Relaxed structures: C2/m As2Te3(201) on I-42d CuAlS2(110)

3 cells of As2Te3(201) on 4 of CuAlS2(110), with [010] along [3-3-1]; the film is strained by +2.7% and −2.3% in the plane and −0.7% along its normal. The learned potential PET-MAD placed the film on the substrate, for up to three pairs of terminations. DFT then relaxed up to 6 Å on each side of the interface, with the rest of the substrate held and the rest of the film rigid, and the same atoms of each slab alone.

The interface (40 Al, 48 As, 40 Cu, 80 S and 72 Te atoms), relaxed in r2SCAN+rVV10:
280
Lattice="2.2575 12.1451 0 -12.8384 0 0 0 0 53.76" pbc="T T F"
S -7.418 5.329 6.609
S -0.998 5.329 6.609
S -9.498 11.401 6.609
S -3.079 11.401 6.609
S -9.618 2.352 6.982
S -3.199 2.352 6.982
S -5.279 8.424 6.982
S 1.14 8.424 6.982
Cu -9.973 0.174 7.52
Cu -3.554 0.174 7.52
Al -7.75 3.421 7.53
Al -1.331 3.421 7.53
Cu -5.635 6.247 7.52
Cu 0.784 6.247 7.52
Al -9.831 9.493 7.53
Al -3.411 9.493 7.53
Cu -8.305 5.835 8.63
Cu -1.886 5.835 8.63
Cu -10.386 11.908 8.63
Cu -3.966 11.908 8.63
S -6.383 2.184 8.79
S 0.036 2.184 8.79
Al -10.709 3.019 8.811
Al -4.29 3.019 8.811
S -8.464 8.257 8.79
S -2.045 8.257 8.79
Al -6.371 9.092 8.811
Al 0.048 9.092 8.811
S -10.584 5.283 8.882
S -4.165 5.283 8.882
S -6.246 11.355 8.882
S 0.174 11.355 8.882
Cu -7.459 3.022 10.636
Cu -1.04 3.022 10.636
Cu -9.54 9.095 10.636
Cu -3.121 9.095 10.636
Al -9.605 0.011 10.677
Al -3.186 0.011 10.677
S -9.627 2.269 10.677
S -3.208 2.269 10.677
S -7.402 5.323 10.706
S -0.983 5.323 10.706
Al -11.686 6.083 10.677
Al -5.267 6.083 10.677
S -5.289 8.342 10.677
S 1.13 8.342 10.677
S -9.483 11.396 10.706
S -3.064 11.396 10.706
Al -6.419 0 12.549
Al 0 0 12.549
Cu -10.669 3.036 12.549
Cu -4.25 3.036 12.549
S -10.633 5.333 12.525
S -4.214 5.333 12.525
Al -8.5 6.073 12.549
Al -2.081 6.073 12.549
Cu -6.331 9.109 12.549
Cu 0.088 9.109 12.549
S -6.295 11.406 12.525
S 0.125 11.406 12.525
S -6.411 2.257 12.574
S 0.008 2.257 12.574
S -8.492 8.33 12.574
S -2.073 8.33 12.574
Cu -9.629 0 14.415
Cu -3.21 0 14.415
S -9.592 2.297 14.44
S -3.173 2.297 14.44
Al -7.46 3.036 14.415
Al -1.04 3.036 14.415
S -7.452 5.293 14.39
S -1.033 5.293 14.39
Cu -5.29 6.073 14.415
Cu 1.129 6.073 14.415
S -5.254 8.37 14.44
S 1.165 8.37 14.44
Al -9.54 9.109 14.415
Al -3.121 9.109 14.415
S -9.533 11.366 14.39
S -3.114 11.366 14.39
Cu -6.419 0 16.281
Cu 0 0 16.281
S -6.383 2.297 16.256
S 0.036 2.297 16.256
Al -10.669 3.036 16.281
Al -4.25 3.036 16.281
S -10.661 5.293 16.305
S -4.242 5.293 16.305
Cu -8.5 6.073 16.281
Cu -2.081 6.073 16.281
S -8.464 8.37 16.256
S -2.044 8.37 16.256
Al -6.331 9.109 16.281
Al 0.088 9.109 16.281
S -6.323 11.366 16.305
S 0.096 11.366 16.305
Al -9.629 0 18.146
Al -3.21 0 18.146
S -9.621 2.257 18.122
S -3.202 2.257 18.122
Cu -7.46 3.036 18.146
Cu -1.04 3.036 18.146
Al -5.29 6.073 18.146
Al 1.129 6.073 18.146
S -5.283 8.33 18.122
S 1.137 8.33 18.122
Cu -9.54 9.109 18.146
Cu -3.121 9.109 18.146
S -7.423 5.333 18.171
S -1.004 5.333 18.171
S -9.504 11.406 18.171
S -3.085 11.406 18.171
Al -12.833 0.012 20.013
S -6.444 2.252 20.03
S 0 2.272 20.029
Cu -4.278 3.029 20.03
Cu -10.682 3.055 19.999
S -4.213 5.339 20.005
S -10.615 5.353 19.987
Al -8.483 6.106 20.006
Al -2.074 6.092 20.003
S -8.471 8.36 20.02
Cu 0.065 9.124 19.987
S -6.28 11.383 19.985
S 0.129 11.422 19.996
Al -4.147 12.129 20.025
S -2.093 8.346 20.056
Cu -6.272 9.068 20.091
S -7.395 5.302 21.832
S -0.965 5.315 21.801
S -3.025 11.346 21.836
S -9.502 11.391 21.848
S -3.158 2.221 21.868
S -9.672 2.311 21.922
Al -7.55 3.042 21.854
Al -1.058 3.052 21.879
Cu -11.605 6.133 21.908
S 1.145 8.439 21.885
Al -9.535 9.124 21.871
Cu -7.317 12.136 21.892
S -5.22 8.293 22.001
Al -3.093 9.077 21.967
Cu -0.803 12.026 22.023
Cu -5.125 5.921 22.09
Al -4.539 3.447 23.087
Cu -6.705 0.185 23.232
Cu -8.91 6.149 23.234
Cu -2.345 6.241 23.278
Cu -0.271 0.07 23.454
Al -10.913 3.314 23.531
S -6.41 2.385 23.67
S -8.457 8.337 23.676
Al -6.395 9.235 23.704
Al 0.012 9.295 23.665
S -0.083 2.339 23.755
S -2.055 8.404 23.847
S -6.367 11.424 23.805
S -10.87 5.476 23.937
S -4.178 5.327 24.08
S -0.004 11.457 24.058
Te -11.156 8.431 25.673
Te -8.819 11.303 25.807
Te -9.908 2.966 25.993
Te -5.641 8.628 26.36
Te -7.208 0.546 26.554
Te -6.467 4.626 26.574
As 1.614 10.901 26.861
As 0.502 3.595 27.017
Te -3.483 1.973 27.296
Te -2.651 6.032 27.378
Te -2.018 10.094 27.363
As -8.025 9.073 27.588
As -9.946 0.83 27.687
As -8.787 5.03 27.934
As 0.434 7.709 27.914
As -6.237 2.413 28.293
As -4.696 10.668 28.354
As -5.415 6.356 28.462
Te -12.478 1.55 28.654
Te -11.638 5.34 28.921
As -2.631 3.901 29.088
Te -10.853 9.503 29.15
As -1.201 12.042 29.066
As -2.056 7.997 29.239
Te -7.272 10.734 29.5
Te -8.628 2.981 29.619
Te -7.831 6.933 29.602
Te -5.837 0.288 30.244
Te -4.952 4.366 30.291
Te -4.351 8.394 30.444
Te -2.308 1.802 31.567
Te -1.556 5.85 31.567
Te -0.803 9.899 31.567
Te -11.468 3.325 32.202
Te -10.716 7.373 32.202
Te -9.963 11.422 32.202
As -4.594 2.224 32.791
As -3.841 6.273 32.791
As -3.089 10.321 32.791
Te -8.402 0.757 32.955
Te -7.649 4.805 32.955
Te -6.897 8.854 32.955
As -1.032 3.727 33.47
As -0.28 7.775 33.47
As 0.473 11.823 33.47
As -11.178 1.162 34.024
As -10.425 5.21 34.024
As -9.672 9.259 34.024
Te -4.544 0.068 34.555
Te -3.792 4.116 34.555
Te -3.039 8.165 34.555
As -7.624 2.671 34.718
As -6.871 6.72 34.718
As -6.119 10.768 34.718
Te -0.744 1.549 35.297
Te 0.009 5.598 35.297
Te 0.761 9.646 35.297
Te -9.92 3.064 35.944
Te -9.168 7.112 35.944
Te -8.415 11.161 35.944
Te -7.16 0.505 37.206
Te -6.408 4.553 37.206
Te -5.655 8.602 37.206
Te -3.481 2.028 37.841
Te -2.729 6.076 37.841
Te -1.977 10.125 37.841
As -9.446 0.927 38.43
As -8.693 4.976 38.43
As -7.941 9.024 38.43
Te 0.338 3.508 38.594
Te 1.09 7.556 38.594
Te 1.843 11.605 38.594
As -5.884 2.429 39.109
As -5.132 6.478 39.109
As -4.379 10.526 39.109
As -2.438 3.913 39.664
As -1.686 7.962 39.664
As -0.933 12.01 39.664
Te -8.643 2.819 40.194
Te -7.891 6.867 40.194
Te -7.138 10.916 40.194
As -12.475 1.374 40.358
As -11.723 5.423 40.358
As -10.97 9.471 40.358
Te -5.595 0.252 40.937
Te -4.843 4.301 40.937
Te -4.09 8.349 40.937
Te -1.933 1.767 41.583
Te -1.181 5.815 41.583
Te -0.428 9.864 41.583
Te -11.326 3.257 42.885
Te -10.573 7.306 42.885
Te -9.821 11.354 42.885
Te -8.437 0.675 43.474
Te -7.684 4.723 43.474
Te -6.932 8.772 43.474
Te -4.63 2.096 44.125
As -0.763 3.671 44.139
Te -3.878 6.145 44.125
As -0.011 7.72 44.139
Te -3.125 10.193 44.125
As 0.742 11.768 44.139
As -10.794 1.084 44.77
As -10.041 5.132 44.77
As -9.289 9.181 44.77
As -7.37 2.576 45.332
As -6.617 6.624 45.332
As -5.865 10.673 45.332
As -3.841 4.031 45.827
As -3.089 8.079 45.827
As -2.336 12.127 45.827
Te -0.778 1.566 45.898
Te -0.025 5.614 45.898
Te 0.727 9.663 45.898
Te -9.746 2.979 46.621
Te -8.994 7.027 46.621
Te -8.241 11.075 46.621
Te -6.799 0.377 47.157
Te -6.047 4.426 47.157
Te -5.294 8.474 47.157

The strained slab of C2/m As2Te3(201) alone (48 As and 72 Te atoms), relaxed in r2SCAN+rVV10:
120
Lattice="2.2575 12.1451 0 -12.8384 0 0 0 0 34.56" pbc="T T F"
Te -10.328 3.228 6.63
Te -9.576 7.277 6.63
Te -8.823 11.325 6.63
Te -7.284 0.597 7.229
Te -6.532 4.646 7.229
Te -5.779 8.694 7.229
As 0.374 3.608 8.032
As 1.126 7.656 8.031
As 1.879 11.704 8.032
Te -3.476 2.012 8.055
Te -2.723 6.061 8.055
Te -1.971 10.108 8.055
As -9.7 1.022 8.435
As -8.947 5.07 8.435
As -8.195 9.118 8.435
As -6.266 2.508 9.063
As -5.514 6.556 9.063
As -4.762 10.605 9.064
Te -12.33 1.48 9.743
Te -11.577 5.529 9.743
Te -10.825 9.577 9.743
As -2.727 3.968 9.822
As -1.973 8.016 9.822
As -1.222 12.064 9.821
Te -8.684 2.932 10.307
Te -7.931 6.98 10.308
Te -7.179 11.029 10.308
Te -5.8 0.334 11.004
Te -5.047 4.382 11.004
Te -4.294 8.43 11.003
Te -2.318 1.821 12.275
Te -1.565 5.869 12.275
Te -0.813 9.918 12.275
Te -11.478 3.344 12.91
Te -10.725 7.392 12.91
Te -9.973 11.441 12.91
As -4.604 2.243 13.499
As -3.851 6.292 13.499
As -3.099 10.34 13.499
Te -8.411 0.776 13.663
Te -7.659 4.824 13.663
Te -6.906 8.873 13.663
As -1.042 3.746 14.178
As -0.29 7.794 14.178
As 0.463 11.842 14.178
As -11.187 1.181 14.733
As -10.435 5.229 14.733
As -9.682 9.278 14.733
Te -4.554 0.087 15.263
Te -3.801 4.135 15.263
Te -3.049 8.184 15.263
As -7.633 2.69 15.427
As -6.881 6.739 15.427
As -6.128 10.787 15.427
Te -0.753 1.568 16.006
Te -0.001 5.617 16.006
Te 0.752 9.665 16.006
Te -9.93 3.083 16.652
Te -9.177 7.131 16.652
Te -8.425 11.18 16.652
Te -7.17 0.524 17.914
Te -6.417 4.572 17.914
Te -5.665 8.621 17.914
Te -3.491 2.047 18.549
Te -2.739 6.095 18.549
Te -1.986 10.144 18.549
As -9.455 0.946 19.139
As -8.703 4.995 19.139
As -7.95 9.043 19.139
Te 0.328 3.527 19.302
Te 1.081 7.575 19.302
Te 1.833 11.624 19.302
As -5.894 2.449 19.817
As -5.141 6.497 19.817
As -4.389 10.545 19.817
As -2.448 3.932 20.372
As -1.695 7.981 20.372
As -0.943 12.029 20.372
Te -8.653 2.838 20.902
Te -7.901 6.886 20.902
Te -7.148 10.935 20.902
As -12.485 1.393 21.066
As -11.732 5.441 21.066
As -10.98 9.49 21.066
Te -5.605 0.271 21.645
Te -4.853 4.319 21.645
Te -4.1 8.368 21.645
Te -1.943 1.786 22.291
Te -1.191 5.834 22.291
Te -0.438 9.883 22.291
Te -11.336 3.276 23.593
Te -10.583 7.324 23.593
Te -9.831 11.373 23.593
Te -8.447 0.694 24.183
Te -7.694 4.742 24.183
Te -6.942 8.791 24.183
Te -4.64 2.115 24.833
As -0.773 3.691 24.847
Te -3.888 6.164 24.833
As -0.02 7.739 24.847
Te -3.135 10.212 24.833
As 0.732 11.787 24.847
As -10.803 1.103 25.479
As -10.051 5.151 25.479
As -9.298 9.2 25.479
As -7.38 2.595 26.041
As -6.627 6.643 26.041
As -5.875 10.692 26.041
As -4.603 0.001 26.535
As -3.851 4.05 26.535
As -3.098 8.098 26.535
Te -0.787 1.585 26.606
Te -0.035 5.633 26.606
Te 0.718 9.682 26.606
Te -9.756 2.998 27.33
Te -9.004 7.046 27.33
Te -8.251 11.095 27.33
Te -6.809 0.396 27.865
Te -6.056 4.445 27.865
Te -5.304 8.493 27.865
